Zr4Cr (R-3m)

This crystal was built from V4Cr (R-3m; itself a constructed crystal) by replacing V by Zr.

r2SCAN: meta-GGA DFT, gave the structure
HSE06: hybrid DFT, relaxed for itself
PBEsol: plane-wave DFT, relaxed for itself
MACE-MPA-0: machine-learned potential, relaxed for itself

Computing times, on virtual CPUs of a shared AMD EPYC server
Method | k-points | One run
r2SCAN | 12×12×12 | 71 s on 1 CPU
PBEsol | 12×12×12 | 55 s on 1 CPU
r2SCAN+rVV10 | 12×12×12 | 52 s on 1 CPU
HSE06 | 10×10×10 | 43 s on 12 CPUs
MACE-MPA-0 | n/a | under 1 s on 1 CPU
PBEsol+DMFT (w2dynamics) | 10×10×10 | not given
One run is the wall time to compute the 5-atom cell from scratch, at fixed geometry with those k-points, plus any analysis of its bands, orbitals and charges, which differs between methods. DMFT's k-points and times are for primitive cells, which can have fewer atoms, and one run covers its bands and all the iterations of its loop.

The properties listed below are for a state with no moment on Cr. HSE06 tends to make a metal's bands too wide and its moments too large, so a GGA is often nearer to measurement. The density of states is a broadened average over interpolated bands, and can be 20% or more from the value at the Fermi level itself.

Trigonal, R-3m (No. 166, hexagonal axes), with a = 4.934 Å, c = 14.636 Å
Zr 6c (0, 0, 0.1703), 6c (0, 0, 0.3910)
Cr 3a (0, 0, 0)

Property | Method and value
Formation energy (eV/atom) | r2SCAN gives 0.199, HSE06 gives 0.346, PBEsol gives 0.133, MACE-MPA-0 gives 0.142
Volume per atom (Å³) | r2SCAN gives 20.57, HSE06 gives 20.52, PBEsol gives 19.75, MACE-MPA-0 gives 20.76
Bulk modulus (GPa) | HSE06 gives 110, PBEsol gives 110, MACE-MPA-0 gives 91
Density of states at E_F (states/eV per atom) | r2SCAN gives 0.88, HSE06 gives 0.61, PBEsol gives 1.10
Shear modulus (GPa) | HSE06 gives 49, PBEsol gives 36, MACE-MPA-0 gives 27
Debye temperature from elasticity (K) | HSE06 gives 327, PBEsol gives 282, MACE-MPA-0 gives 244
Highest phonon at Γ (cm⁻¹) | r2SCAN gives 204, HSE06 gives 230, PBEsol gives 199, MACE-MPA-0 gives 185

It has no band gap in r2SCAN, and the states at the Fermi level are mainly Zr d and Cr d. It has none in HSE06 either. Dynamical mean-field theory (PBEsol+DMFT in w2dynamics; U = 4.5 eV and J = 0.7 eV on Cr d) describes the paramagnet at 600 K. Such results depend on U and J. The paramagnet is a Fermi liquid. It has a mass enhancement of 1.2 and unscreened d moments of up to 0.8 μB.

At 0 K, r2SCAN finds no imaginary vibration at the zone centre. In r2SCAN it is unstable against its elements.